Relaxed surfaces of Ga2VO4 (Imma)

Miller indices refer to the conventional cell with roughly a = 5.9 Å, b = 6.1 Å, c = 8.5 Å. A slab's termination, or an adsorbate's site, needn't be the most stable one. Unless it was free, the lattice is the bulk crystal's, which may come from another functional.

A (011) slab with OH added as an adsorbate (Ga16HO33V8, net moment 2.1 μB), relaxed in RPBE with the first 39 atoms held:
58
Lattice="5.867 0 0 0 10.6011 0 0 0 24.5805" pbc="T T F"
Ga 2.911 0.202 5.814
Ga 5.854 1.997 6.231
Ga 2.729 6.989 6.161
O 4.29 0.904 7.46
O 2.919 9.108 7.451
O 1.551 0.95 7.551
O 5.845 3.655 7.613
O 1.43 6.218 7.628
O 4.44 6.183 7.575
O 5.825 8.991 7.644
O 2.973 3.694 7.666
V 4.438 4.683 8.433
V 4.316 9.835 8.437
Ga 2.986 1.942 8.513
V 1.349 4.562 8.498
Ga 0.043 7.241 8.473
V 1.512 9.95 8.529
O 2.992 0.181 9.749
O 0.007 0.002 9.811
O 1.557 2.823 9.828
O 4.329 2.824 9.844
O 2.927 5.273 9.839
O 5.831 5.436 9.774
O 1.399 8.142 9.806
O 4.476 8.107 9.767
Ga 0.002 1.85 10.412
Ga 2.937 7.136 10.392
Ga 2.951 3.628 11.049
Ga 5.85 8.924 11.032
Ga 2.931 0.101 11.668
Ga 5.863 5.416 11.689
O 0.007 7.278 12.241
O 4.471 9.727 12.237
O 5.808 1.769 12.331
O 2.926 1.949 12.269
O 1.535 4.41 12.275
O 4.324 4.444 12.313
O 2.97 7.116 12.307
O 1.377 9.728 12.253
V 1.419 2.674 13.545
Ga 5.833 0.022 13.552
V 4.427 2.741 13.596
Ga 2.903 5.335 13.621
V 4.368 7.889 13.645
V 1.547 7.972 13.57
O 5.817 8.894 14.419
O 1.426 0.961 14.545
O 2.967 3.599 14.471
O 1.496 6.334 14.46
O 4.368 6.391 14.505
O 2.954 8.927 14.519
O 4.483 0.975 14.648
O 0.038 3.431 14.634
Ga 2.944 0.048 15.302
Ga 0.196 5.485 15.892
Ga 5.848 1.862 16.385
O 2.856 0.199 17.122
H 2.903 9.934 17.557
